Relaxed point defects in Sn2Si14Ge3 (C2221)

Each is one defect in a periodic cell, named by the atoms that it adds and removes. Nearby atoms may have rearranged, and its site needn't be the most stable one. Unless it was free, the lattice is the bulk crystal's, which may come from another functional.

One Si vacancy (Ge24Si111Sn16, charge +2), relaxed in r2SCAN+rVV10:
151
Lattice="-11.0412 0 0 -5.5206 0 -11.0085 -2.7603 -27.5044 0" pbc="T T T"
Si -17.893 -23.277 -10.967
Si -12.385 -23.286 -10.961
Ge -17.93 -17.882 -11.004
Si -12.412 -12.356 -11.003
Si -12.412 -6.904 -10.995
Si -6.886 -6.905 -11
Ge -12.332 -17.774 -10.919
Sn -12.062 -1.344 -10.638
Sn -6.537 -1.341 -10.627
Si -8.321 -19.226 -9.652
Ge -13.774 -13.782 -9.653
Si -13.813 -24.608 -9.634
Si -8.269 -24.608 -9.629
Si -16.561 -21.854 -9.633
Si -11.041 -21.882 -9.632
Si -13.761 -19.225 -9.614
Si -16.561 -16.468 -9.632
Ge -8.305 -13.779 -9.613
Si -16.562 -11.044 -9.632
Si -11.042 -11.015 -9.632
Si -13.81 -8.238 -9.629
Si -8.274 -8.239 -9.636
Si -11.04 -5.519 -9.631
Si -5.522 -5.517 -9.631
Si -13.801 -2.891 -9.633
Si -8.283 -2.887 -9.632
Sn -10.028 -1.342 -8.634
Sn -4.498 -1.343 -8.629
Si -15.232 -23.277 -8.297
Si -9.698 -23.286 -8.304
Ge -15.193 -17.883 -8.26
Ge -9.745 -17.777 -8.343
Si -6.9 -15.154 -8.253
Si -9.669 -12.356 -8.262
Ge -12.425 -9.625 -8.252
Si -15.198 -6.905 -8.265
Si -9.67 -6.907 -8.268
Si -12.439 -20.602 -8.238
Si -6.94 -20.578 -8.238
Si -12.427 -15.192 -8.245
Si -15.17 -12.376 -8.248
Ge -6.899 -9.642 -8.249
Si -12.459 -4.218 -8.214
Si -6.94 -4.216 -8.215
Sn -12.796 -26.161 -7.877
Sn -7.268 -26.162 -7.866
Si -16.567 -24.6 -6.87
Si -11.045 -24.61 -6.887
Si -13.808 -21.989 -6.88
Si -8.286 -21.978 -6.885
Si -5.53 -19.266 -6.885
Si -11.055 -19.226 -6.914
Si -13.794 -16.516 -6.873
Si -8.307 -16.466 -6.907
Ge -11.016 -13.787 -6.905
Ge -5.519 -13.752 -6.882
Si -13.792 -11.038 -6.888
Si -8.279 -11.037 -6.883
Si -11.038 -8.235 -6.878
Si -5.518 -8.248 -6.875
Si -13.802 -5.608 -6.878
Si -8.279 -5.608 -6.879
Si -11.044 -2.886 -6.879
Si -5.523 -2.884 -6.88
Sn -14.82 -26.161 -5.883
Sn -9.304 -26.163 -5.882
Si -12.386 -23.287 -5.462
Si -15.168 -20.603 -5.519
Si -9.637 -20.575 -5.54
Ge -12.405 -17.885 -5.48
Ge -6.912 -17.882 -5.521
Si -9.651 -15.154 -5.495
Si -15.182 -15.144 -5.514
Si -12.429 -12.377 -5.518
Si -6.898 -12.358 -5.502
Ge -9.654 -9.637 -5.513
Ge -4.129 -9.648 -5.499
Si -12.404 -6.903 -5.49
Si -6.885 -6.908 -5.49
Si -9.624 -4.216 -5.545
Si -4.106 -4.216 -5.546
Si -6.869 -23.272 -5.448
Sn -12.062 -1.342 -5.126
Sn -6.543 -1.343 -5.128
Si -13.802 -24.614 -4.128
Si -8.282 -24.61 -4.128
Si -11.042 -21.869 -4.148
Si -5.519 -21.868 -4.108
Si -13.801 -19.272 -4.129
Si -8.281 -19.251 -4.13
Si -11.03 -16.471 -4.11
Si -5.531 -16.472 -4.148
Ge -13.8 -13.765 -4.131
Ge -8.278 -13.746 -4.128
Si -11.036 -11.035 -4.139
Si -5.526 -11.035 -4.116
Si -13.801 -8.238 -4.128
Si -8.281 -8.238 -4.128
Si -11.042 -5.514 -4.126
Si -5.521 -5.516 -4.129
Si -8.283 -2.889 -4.127
Si -2.761 -2.891 -4.129
Sn -10.022 -1.342 -3.127
Sn -4.503 -1.345 -3.133
Si -9.693 -23.272 -2.808
Si -4.177 -23.287 -2.794
Ge -4.156 -17.886 -2.777
Si -6.907 -15.154 -2.761
Si -9.662 -12.36 -2.755
Ge -12.433 -9.647 -2.757
Si -9.679 -6.908 -2.766
Si -4.158 -6.904 -2.765
Si -12.435 -20.603 -2.737
Si -6.925 -20.573 -2.717
Ge -9.65 -17.883 -2.737
Si -12.421 -15.144 -2.746
Si -4.129 -12.376 -2.742
Ge -6.909 -9.636 -2.742
Si -12.458 -4.214 -2.709
Si -6.94 -4.219 -2.712
Sn -12.783 -26.161 -2.373
Sn -7.261 -26.164 -2.374
Si -11.037 -24.6 -1.385
Si -5.518 -24.61 -1.37
Si -13.795 -21.99 -1.377
Si -8.276 -21.977 -1.373
Si -11.032 -19.266 -1.371
Si -8.252 -16.467 -1.351
Si -2.766 -16.517 -1.384
Ge -11.044 -13.753 -1.376
Ge -5.54 -13.786 -1.352
Si -8.284 -11.037 -1.373
Si -2.771 -11.037 -1.367
Si -11.045 -8.248 -1.38
Si -5.525 -8.234 -1.377
Si -8.285 -5.609 -1.377
Si -2.761 -5.607 -1.378
Si -11.041 -2.883 -1.373
Si -5.52 -2.889 -1.379
Si -5.507 -19.225 -1.343
Sn -9.294 -26.161 -0.388
Sn -3.766 -26.16 -0.378
Si -9.62 -20.577 -0.02
Si -4.124 -20.603 -0.02
Si -9.661 -15.155 -0.005
Si -4.131 -15.192 -0.012
Si -1.39 -12.374 -0.01
Ge -9.663 -9.642 -0.006
Ge -4.141 -9.625 -0.004
Si -9.625 -4.218 -0.04
Si -4.103 -4.218 -0.041

One Si vacancy (Ge24Si111Sn16, charge -2), loosely relaxed in r2SCAN+rVV10:
151
Lattice="-11.0412 0 0 -5.5206 0 -11.0085 -2.7603 -27.5044 0" pbc="T T T"
Si -17.921 -23.311 -10.966
Si -12.385 -23.305 -10.97
Ge -17.935 -17.878 -11.005
Ge -12.421 -17.879 -10.999
Si -12.434 -6.889 -11.004
Si -6.889 -6.847 -10.993
Si -9.653 -4.075 -10.934
Sn -12.092 -1.314 -10.747
Sn -6.899 -1.718 -10.071
Si -8.323 -24.644 -9.667
Si -11.065 -5.501 -9.672
Si -13.766 -24.642 -9.606
Si -16.564 -21.919 -9.634
Si -11.043 -21.901 -9.634
Si -13.807 -19.282 -9.631
Si -8.279 -19.28 -9.638
Si -16.56 -16.47 -9.634
Si -11.043 -16.469 -9.633
Ge -13.803 -13.738 -9.634
Ge -8.284 -13.745 -9.634
Si -16.57 -11.005 -9.636
Si -11.038 -11.004 -9.63
Si -13.803 -8.228 -9.635
Si -8.281 -8.195 -9.633
Si -5.494 -5.504 -9.596
Si -13.803 -2.837 -9.633
Sn -9.678 -1.68 -9.18
Sn -4.473 -1.311 -8.525
Si -15.208 -23.312 -8.302
Si -9.7 -23.306 -8.3
Ge -15.188 -17.879 -8.262
Ge -9.664 -17.879 -8.268
Si -12.425 -15.143 -8.256
Si -6.903 -15.146 -8.258
Si -15.184 -12.336 -8.259
Si -9.662 -12.343 -8.258
Ge -12.417 -9.607 -8.25
Ge -6.907 -9.605 -8.256
Si -15.168 -6.89 -8.263
Si -9.675 -6.847 -8.275
Si -6.898 -4.08 -8.327
Si -12.44 -20.617 -8.236
Si -6.916 -20.619 -8.244
Si -12.425 -4.177 -8.238
Sn -12.67 -26.357 -8.026
Sn -7.275 -26.129 -7.868
Si -10.818 -2.867 -7.073
Si -8.215 -5.524 -6.955
Si -16.528 -24.641 -6.866
Si -11.09 -24.644 -6.931
Si -13.803 -22.014 -6.871
Si -8.274 -22.015 -6.883
Si -11.036 -19.278 -6.884
Si -5.521 -19.281 -6.881
Si -13.8 -16.484 -6.882
Si -8.28 -16.485 -6.883
Ge -11.04 -13.744 -6.88
Ge -5.52 -13.743 -6.884
Si -13.795 -11.011 -6.879
Si -8.279 -11.012 -6.883
Si -11.03 -8.198 -6.882
Si -5.503 -8.221 -6.883
Si -13.777 -5.562 -6.881
Si -5.501 -2.901 -6.819
Sn -14.7 -26.194 -5.998
Sn -9.319 -26.153 -5.898
Si -9.59 -4.208 -5.57
Si -12.385 -23.328 -5.458
Si -6.85 -23.309 -5.456
Si -15.167 -20.618 -5.515
Si -9.638 -20.618 -5.525
Ge -12.412 -17.88 -5.502
Ge -6.894 -17.88 -5.501
Si -15.178 -15.144 -5.509
Si -9.657 -15.147 -5.508
Si -12.416 -12.341 -5.503
Si -6.896 -12.341 -5.506
Ge -9.653 -9.604 -5.512
Ge -4.128 -9.609 -5.502
Si -12.403 -6.872 -5.487
Si -6.876 -6.867 -5.534
Si -4.083 -4.214 -5.508
Sn -11.938 -1.37 -5.259
Sn -6.574 -1.326 -5.095
Si -2.689 -2.865 -4.182
Si -13.805 -24.675 -4.128
Si -8.283 -24.633 -4.131
Si -11.043 -21.907 -4.142
Si -5.523 -21.907 -4.117
Si -13.803 -19.273 -4.131
Si -8.282 -19.276 -4.13
Si -11.042 -16.469 -4.13
Si -5.522 -16.466 -4.131
Ge -13.8 -13.741 -4.129
Ge -8.279 -13.741 -4.131
Si -11.041 -10.996 -4.13
Si -5.52 -11.004 -4.131
Si -13.808 -8.194 -4.115
Si -8.274 -8.192 -4.148
Si -11.041 -5.476 -4.13
Si -5.52 -5.517 -4.128
Si -8.352 -2.864 -4.073
Sn -4.467 -1.325 -3.163
Sn -10.143 -1.367 -2.994
Si -9.717 -23.311 -2.805
Si -4.182 -23.326 -2.8
Ge -9.669 -17.879 -2.759
Ge -4.152 -17.879 -2.76
Si -12.426 -15.147 -2.751
Si -6.904 -15.145 -2.75
Si -9.666 -12.341 -2.758
Si -4.143 -12.341 -2.754
Ge -6.912 -9.608 -2.761
Si -9.679 -6.873 -2.773
Si -12.439 -20.616 -2.745
Si -6.927 -20.617 -2.734
Ge -12.429 -9.603 -2.749
Si -4.164 -6.872 -2.727
Si -12.494 -4.212 -2.687
Si -6.956 -4.212 -2.748
Sn -7.244 -26.15 -2.364
Sn -12.913 -26.192 -2.254
Si -11.08 -24.641 -1.393
Si -13.802 -22.012 -1.39
Si -8.293 -22.017 -1.379
Si -11.043 -19.28 -1.379
Si -5.528 -19.277 -1.376
Si -8.283 -16.484 -1.376
Si -2.764 -16.486 -1.378
Ge -11.045 -13.742 -1.38
Ge -5.523 -13.74 -1.377
Si -8.287 -11.009 -1.382
Si -2.763 -11.01 -1.376
Si -11.053 -8.197 -1.376
Si -5.538 -8.222 -1.375
Si -8.305 -5.563 -1.378
Si -5.531 -2.904 -1.437
Si -5.472 -24.644 -1.327
Si -2.831 -5.526 -1.304
Si -11.267 -2.869 -1.184
Sn -9.29 -26.13 -0.396
Sn -3.903 -26.369 -0.228
Si -9.65 -20.621 -0.016
Si -4.124 -20.617 -0.024
Si -9.66 -15.142 -0.004
Si -4.142 -15.146 -0.004
Si -6.901 -12.336 0
Si -1.383 -12.344 0
Ge -9.669 -9.61 -0.009
Ge -4.137 -9.606 0.001
Si -9.656 -4.178 -0.022

One Si vacancy (Ge24Si111Sn16, charge +1, atomic moments summing to 0.4 μB), loosely relaxed in r2SCAN+rVV10:
151
Lattice="-11.0412 0 0 -5.5206 0 -11.0085 -2.7603 -27.5044 0" pbc="T T T"
Si -17.889 -23.266 -10.965
Si -12.382 -23.278 -10.958
Si -9.683 -15.314 -10.975
Si -12.407 -12.387 -10.998
Si -12.412 -6.911 -10.996
Si -6.885 -6.916 -10.999
Ge -12.286 -17.695 -10.858
Sn -12.068 -1.336 -10.64
Sn -6.532 -1.335 -10.623
Si -8.325 -19.2 -9.653
Si -13.816 -24.602 -9.635
Si -8.265 -24.602 -9.628
Si -11.04 -21.867 -9.633
Si -16.56 -21.838 -9.632
Si -13.753 -19.195 -9.613
Si -16.56 -16.467 -9.633
Ge -13.765 -13.802 -9.63
Ge -8.314 -13.804 -9.637
Si -16.563 -11.057 -9.632
Si -11.042 -11.032 -9.631
Si -13.809 -8.247 -9.632
Si -8.275 -8.247 -9.632
Si -11.042 -5.521 -9.633
Si -5.522 -5.524 -9.632
Si -13.8 -2.891 -9.634
Si -8.282 -2.885 -9.633
Sn -10.032 -1.339 -8.639
Sn -4.492 -1.337 -8.626
Ge -9.789 -17.702 -8.407
Si -15.234 -23.268 -8.298
Si -9.701 -23.278 -8.307
Si -12.402 -15.311 -8.288
Si -6.895 -15.146 -8.256
Si -15.164 -12.387 -8.256
Si -9.675 -12.389 -8.268
Ge -6.902 -9.657 -8.251
Ge -12.429 -9.64 -8.253
Si -15.2 -6.916 -8.265
Si -9.673 -6.911 -8.27
Si -12.44 -20.585 -8.235
Si -6.95 -20.566 -8.241
Ge -15.197 -17.878 -8.247
Si -12.458 -4.219 -8.214
Si -6.939 -4.217 -8.216
Sn -12.798 -26.158 -7.881
Sn -7.266 -26.155 -7.864
Si -16.569 -24.589 -6.867
Si -11.046 -24.607 -6.89
Si -13.808 -21.981 -6.881
Si -8.291 -21.969 -6.886
Si -5.537 -19.263 -6.883
Si -11.051 -19.191 -6.93
Si -13.817 -16.498 -6.852
Si -8.306 -16.457 -6.921
Ge -11.046 -13.815 -6.922
Ge -5.513 -13.751 -6.877
Si -8.287 -11.054 -6.888
Si -13.798 -11.047 -6.883
Si -5.522 -8.258 -6.874
Si -11.041 -8.245 -6.882
Si -13.803 -5.612 -6.88
Si -8.279 -5.612 -6.88
Si -11.044 -2.882 -6.879
Si -5.521 -2.883 -6.881
Sn -14.822 -26.154 -5.885
Sn -9.304 -26.157 -5.88
Si -9.641 -20.553 -5.551
Si -12.385 -23.279 -5.464
Si -15.169 -20.597 -5.521
Ge -12.413 -17.879 -5.477
Ge -6.917 -17.872 -5.526
Si -15.193 -15.151 -5.498
Si -9.648 -15.151 -5.508
Si -12.426 -12.394 -5.527
Si -6.897 -12.362 -5.504
Ge -4.133 -9.656 -5.498
Ge -9.657 -9.649 -5.516
Si -12.406 -6.91 -5.492
Si -6.886 -6.915 -5.49
Si -9.625 -4.218 -5.546
Si -4.105 -4.218 -5.546
Si -6.87 -23.257 -5.445
Sn -12.061 -1.335 -5.127
Sn -6.542 -1.34 -5.128
Si -11.042 -21.855 -4.155
Si -13.802 -24.608 -4.128
Si -8.281 -24.602 -4.127
Si -5.518 -21.854 -4.101
Si -13.801 -19.271 -4.128
Si -8.281 -19.241 -4.129
Si -11.018 -16.464 -4.12
Si -5.544 -16.465 -4.135
Ge -13.8 -13.762 -4.131
Ge -8.279 -13.744 -4.13
Si -11.041 -11.046 -4.144
Si -5.522 -11.046 -4.11
Si -8.281 -8.251 -4.129
Si -13.802 -8.245 -4.127
Si -11.042 -5.519 -4.127
Si -5.521 -5.521 -4.128
Si -8.283 -2.889 -4.128
Si -2.759 -2.889 -4.13
Sn -10.023 -1.34 -3.127
Sn -4.504 -1.343 -3.132
Si -9.691 -23.256 -2.81
Si -4.177 -23.28 -2.792
Ge -4.15 -17.882 -2.778
Si -12.412 -15.151 -2.759
Si -9.663 -12.365 -2.754
Ge -12.431 -9.655 -2.756
Si -9.678 -6.916 -2.767
Si -4.158 -6.911 -2.763
Si -12.433 -20.597 -2.736
Si -6.92 -20.552 -2.707
Ge -9.643 -17.872 -2.73
Si -6.913 -15.149 -2.75
Si -4.133 -12.395 -2.731
Ge -6.906 -9.648 -2.74
Si -12.458 -4.216 -2.709
Si -6.94 -4.219 -2.712
Sn -12.781 -26.155 -2.372
Sn -7.258 -26.16 -2.376
Si -11.034 -24.589 -1.388
Si -5.517 -24.607 -1.367
Si -13.794 -21.981 -1.375
Si -8.27 -21.966 -1.371
Si -11.024 -19.263 -1.373
Si -2.747 -16.5 -1.404
Ge -11.049 -13.751 -1.381
Si -8.276 -11.054 -1.37
Si -2.766 -11.047 -1.372
Si -11.041 -8.258 -1.381
Si -5.522 -8.245 -1.373
Si -8.284 -5.612 -1.378
Si -2.76 -5.611 -1.376
Si -11.043 -2.882 -1.371
Si -5.523 -2.886 -1.377
Si -5.511 -19.191 -1.325
Si -8.253 -16.456 -1.337
Ge -5.513 -13.814 -1.333
Sn -9.295 -26.154 -0.392
Sn -3.763 -26.155 -0.374
Si -9.609 -20.563 -0.014
Si -4.12 -20.586 -0.023
Ge -12.404 -17.879 -0.009
Si -9.665 -15.145 -0.002
Si -1.397 -12.386 -0.003
Ge -9.659 -9.658 -0.005
Ge -4.136 -9.641 -0.001
Si -9.626 -4.22 -0.04
Si -4.104 -4.217 -0.041

One Si vacancy (Ge24Si111Sn16, charge -1, atomic moments summing to 0.5 μB), loosely relaxed in r2SCAN+rVV10:
151
Lattice="-11.0412 0 0 -5.5206 0 -11.0085 -2.7603 -27.5044 0" pbc="T T T"
Si -17.931 -23.322 -10.968
Si -12.381 -23.309 -10.968
Ge -17.935 -17.879 -11.006
Ge -12.423 -17.88 -10.997
Ge -9.655 -9.609 -11.007
Si -6.892 -6.843 -10.985
Si -9.728 -4.059 -10.999
Sn -12.128 -1.305 -10.756
Sn -6.855 -1.728 -10.069
Si -8.323 -24.662 -9.653
Si -11.068 -5.489 -9.656
Si -13.768 -24.657 -9.622
Si -16.565 -21.932 -9.635
Si -11.043 -21.901 -9.635
Si -13.809 -19.284 -9.63
Si -8.277 -19.283 -9.64
Si -16.56 -16.47 -9.634
Si -11.043 -16.469 -9.634
Ge -13.802 -13.736 -9.633
Ge -8.284 -13.744 -9.634
Si -16.567 -11.002 -9.636
Si -11.039 -11.004 -9.63
Si -13.8 -8.217 -9.635
Si -8.28 -8.198 -9.633
Si -5.491 -5.494 -9.605
Si -13.804 -2.851 -9.632
Sn -9.728 -1.685 -9.183
Sn -4.446 -1.306 -8.515
Si -15.198 -23.32 -8.3
Si -9.705 -23.311 -8.305
Ge -15.189 -17.88 -8.261
Ge -9.661 -17.879 -8.27
Si -12.425 -15.143 -8.256
Si -6.902 -15.145 -8.257
Si -15.182 -12.332 -8.258
Si -9.664 -12.345 -8.257
Ge -6.906 -9.607 -8.255
Si -15.173 -6.886 -8.258
Si -9.668 -6.843 -8.28
Si -6.838 -4.06 -8.276
Si -12.439 -20.617 -8.236
Si -6.914 -20.626 -8.246
Ge -12.418 -9.603 -8.25
Si -12.439 -4.18 -8.226
Sn -12.692 -26.359 -8.011
Sn -7.261 -26.131 -7.859
Si -10.839 -2.87 -7.067
Si -8.223 -5.51 -6.959
Si -11.08 -24.66 -6.933
Si -16.524 -24.636 -6.861
Si -13.8 -22.015 -6.871
Si -8.276 -22.019 -6.886
Si -11.035 -19.276 -6.886
Si -5.52 -19.285 -6.88
Si -13.801 -16.483 -6.882
Si -8.278 -16.485 -6.883
Ge -11.042 -13.744 -6.877
Ge -5.518 -13.741 -6.885
Si -13.795 -11.005 -6.874
Si -8.278 -11.015 -6.884
Si -11.028 -8.195 -6.883
Si -5.506 -8.221 -6.885
Si -13.78 -5.569 -6.873
Si -5.461 -2.875 -6.786
Sn -14.723 -26.207 -5.981
Sn -9.306 -26.152 -5.895
Si -9.6 -4.206 -5.573
Si -12.386 -23.338 -5.462
Si -6.849 -23.304 -5.454
Si -15.166 -20.622 -5.512
Si -9.639 -20.619 -5.528
Ge -12.412 -17.879 -5.503
Ge -6.894 -17.883 -5.501
Si -15.178 -15.143 -5.509
Si -9.657 -15.148 -5.507
Si -12.417 -12.338 -5.501
Si -6.895 -12.342 -5.506
Ge -9.65 -9.604 -5.516
Ge -4.129 -9.602 -5.494
Si -12.401 -6.875 -5.484
Si -6.876 -6.861 -5.541
Si -4.069 -4.22 -5.489
Sn -11.945 -1.375 -5.251
Sn -6.579 -1.313 -5.087
Si -8.275 -8.189 -4.154
Si -2.687 -2.866 -4.168
Si -13.804 -24.683 -4.129
Si -8.283 -24.626 -4.132
Si -11.045 -21.91 -4.149
Si -5.52 -21.91 -4.11
Si -13.803 -19.273 -4.131
Si -8.282 -19.278 -4.13
Si -11.041 -16.47 -4.129
Si -5.522 -16.467 -4.132
Ge -13.8 -13.741 -4.129
Ge -8.279 -13.741 -4.131
Si -11.04 -10.993 -4.13
Si -5.52 -11.004 -4.129
Si -13.805 -8.188 -4.106
Si -11.039 -5.479 -4.13
Si -5.52 -5.521 -4.129
Si -8.354 -2.865 -4.087
Sn -4.461 -1.308 -3.174
Sn -10.136 -1.373 -3.002
Si -9.718 -23.306 -2.808
Si -4.18 -23.337 -2.796
Ge -9.669 -17.881 -2.759
Ge -4.152 -17.879 -2.76
Si -12.425 -15.147 -2.751
Si -6.906 -15.146 -2.751
Si -9.665 -12.339 -2.759
Si -4.144 -12.342 -2.754
Ge -6.91 -9.603 -2.764
Si -9.679 -6.876 -2.776
Si -6.971 -4.222 -2.769
Si -12.44 -20.62 -2.748
Si -6.926 -20.618 -2.731
Ge -12.429 -9.604 -2.745
Si -4.165 -6.863 -2.716
Si -12.48 -4.207 -2.686
Sn -7.255 -26.148 -2.367
Sn -12.893 -26.205 -2.271
Si -5.581 -2.868 -1.476
Si -11.085 -24.636 -1.4
Si -13.805 -22.014 -1.39
Si -8.292 -22.019 -1.377
Si -11.043 -19.284 -1.38
Si -5.529 -19.275 -1.375
Si -8.284 -16.484 -1.376
Si -2.763 -16.485 -1.378
Ge -11.044 -13.741 -1.38
Ge -5.524 -13.74 -1.378
Si -8.287 -11.005 -1.384
Si -2.762 -11.013 -1.376
Si -11.054 -8.193 -1.375
Si -5.533 -8.223 -1.37
Si -8.302 -5.569 -1.384
Si -5.481 -24.659 -1.324
Si -2.816 -5.51 -1.299
Si -11.245 -2.872 -1.19
Sn -9.304 -26.131 -0.406
Sn -3.887 -26.375 -0.244
Si -9.652 -20.627 -0.015
Si -4.125 -20.616 -0.025
Si -9.66 -15.142 -0.004
Si -4.141 -15.145 -0.005
Si -6.901 -12.334 -0.002
Si -1.38 -12.344 0.001
Ge -9.666 -9.603 -0.009
Si -6.906 -6.882 -0.001
Si -9.646 -4.183 -0.029

One interstitial Sn atom (Ge24Si112Sn17, charge +2), relaxed in r2SCAN+rVV10:
153
Lattice="-11.0412 0 0 -5.5206 0 -11.0085 -2.7603 -27.5044 0" pbc="T T T"
Si -15.156 -20.584 -10.983
Si -9.638 -20.576 -10.98
Ge -17.933 -17.858 -10.972
Ge -12.413 -17.858 -10.977
Si -15.176 -15.138 -10.991
Si -9.654 -15.14 -10.99
Si -12.414 -12.353 -10.993
Si -6.896 -12.353 -10.995
Si -12.408 -6.911 -10.995
Si -6.873 -6.911 -11.001
Si -17.891 -23.269 -10.924
Si -12.372 -23.268 -10.924
Sn -11.976 -1.411 -10.759
Sn -6.627 -1.334 -10.755
Si -13.801 -2.863 -9.658
Si -8.256 -2.931 -9.661
Si -13.768 -24.613 -9.575
Si -8.288 -24.586 -9.609
Si -16.548 -21.878 -9.592
Si -11.041 -21.863 -9.592
Si -13.798 -19.241 -9.599
Si -8.274 -19.246 -9.592
Si -16.559 -16.452 -9.609
Si -11.036 -16.457 -9.61
Ge -13.796 -13.744 -9.615
Ge -8.277 -13.743 -9.614
Si -16.561 -11.018 -9.626
Si -11.039 -11.015 -9.622
Si -13.799 -8.242 -9.63
Si -8.278 -8.231 -9.634
Si -11.051 -5.521 -9.635
Si -5.51 -5.523 -9.636
Sn -4.657 -1.359 -8.698
Sn -9.94 -1.335 -8.65
Sn -15.714 -27.448 -8.29
Si -15.217 -23.293 -8.26
Si -9.688 -23.254 -8.267
Ge -6.908 -9.63 -8.25
Si -15.187 -6.906 -8.271
Si -9.683 -6.909 -8.272
Si -12.444 -20.582 -8.205
Si -6.905 -20.586 -8.205
Ge -15.188 -17.851 -8.234
Ge -9.668 -17.858 -8.23
Si -12.422 -15.142 -8.233
Si -6.905 -15.141 -8.231
Si -15.186 -12.353 -8.247
Si -9.663 -12.35 -8.245
Ge -12.428 -9.634 -8.243
Si -12.458 -4.197 -8.225
Si -6.933 -4.242 -8.218
Sn -12.709 -26.153 -7.813
Sn -7.428 -26.132 -7.784
Si -13.796 -16.472 -6.853
Si -8.278 -16.473 -6.852
Ge -11.039 -13.746 -6.864
Ge -5.519 -13.745 -6.863
Si -13.799 -11.035 -6.872
Si -8.276 -11.029 -6.872
Si -11.037 -8.245 -6.877
Si -5.513 -8.243 -6.885
Si -13.789 -5.605 -6.89
Si -8.284 -5.621 -6.886
Si -11.005 -2.882 -6.91
Si -5.523 -2.91 -6.884
Si -16.563 -24.624 -6.826
Si -11.014 -24.555 -6.814
Si -13.808 -21.972 -6.844
Si -8.268 -21.97 -6.841
Si -11.038 -19.254 -6.846
Si -5.514 -19.246 -6.848
Sn -9.379 -26.159 -5.734
Sn -14.736 -26.092 -5.738
Si -9.614 -4.224 -5.551
Si -4.088 -4.221 -5.555
Si -15.162 -20.579 -5.486
Si -9.632 -20.58 -5.482
Ge -12.409 -17.858 -5.467
Ge -6.888 -17.856 -5.467
Si -15.174 -15.137 -5.486
Si -9.655 -15.137 -5.485
Si -12.415 -12.351 -5.49
Si -6.895 -12.349 -5.49
Ge -9.65 -9.631 -5.501
Ge -4.13 -9.633 -5.507
Si -12.4 -6.905 -5.498
Si -6.882 -6.915 -5.502
Si -6.871 -23.277 -5.408
Si -12.377 -23.236 -5.417
Sn -6.519 -1.362 -5.126
Sn -12.027 -1.34 -5.149
Si -5.511 -5.53 -4.151
Si -2.737 -2.884 -4.155
Si -8.27 -24.606 -4.057
Si -11.023 -21.858 -4.08
Si -5.516 -21.867 -4.096
Si -13.794 -19.249 -4.096
Si -8.272 -19.246 -4.093
Si -11.034 -16.455 -4.102
Si -5.512 -16.453 -4.103
Ge -13.796 -13.741 -4.111
Ge -8.275 -13.742 -4.113
Si -11.036 -11.017 -4.12
Si -5.517 -11.015 -4.119
Si -13.796 -8.235 -4.133
Si -8.274 -8.234 -4.124
Si -11.037 -5.519 -4.139
Si -8.268 -2.897 -4.141
Si -13.746 -24.529 -4.009
Sn -9.982 -1.328 -3.13
Sn -4.468 -1.33 -3.146
Si -9.678 -6.905 -2.767
Si -4.155 -6.911 -2.771
Si -9.693 -23.267 -2.745
Si -4.183 -23.235 -2.733
Si -12.432 -20.576 -2.696
Si -6.917 -20.586 -2.699
Ge -9.663 -17.858 -2.727
Ge -4.143 -17.859 -2.731
Si -12.422 -15.14 -2.73
Si -6.9 -15.138 -2.73
Si -9.661 -12.351 -2.742
Si -4.141 -12.349 -2.742
Ge -12.427 -9.632 -2.744
Ge -6.906 -9.633 -2.74
Si -6.946 -4.255 -2.74
Si -12.454 -4.222 -2.733
Sn -12.76 -26.166 -2.323
Sn -7.223 -26.167 -2.336
Si -5.455 -2.973 -1.467
Si -8.275 -16.469 -1.352
Si -2.756 -16.472 -1.351
Ge -11.036 -13.745 -1.362
Ge -5.513 -13.745 -1.36
Si -8.276 -11.034 -1.365
Si -2.757 -11.03 -1.367
Si -11.034 -8.246 -1.378
Si -5.518 -8.239 -1.375
Si -8.279 -5.615 -1.374
Si -2.743 -5.624 -1.392
Si -11.035 -2.887 -1.415
Si -11.029 -24.601 -1.329
Si -5.511 -24.593 -1.333
Si -13.791 -21.957 -1.324
Si -8.275 -21.973 -1.33
Si -5.513 -19.251 -1.345
Si -11.032 -19.249 -1.337
Sn -9.269 -26.149 -0.35
Sn -3.758 -26.138 -0.363
Si -9.637 -4.214 -0.058
Ge -9.653 -9.636 0
Ge -4.134 -9.629 0
Si -4.094 -4.259 -0.045
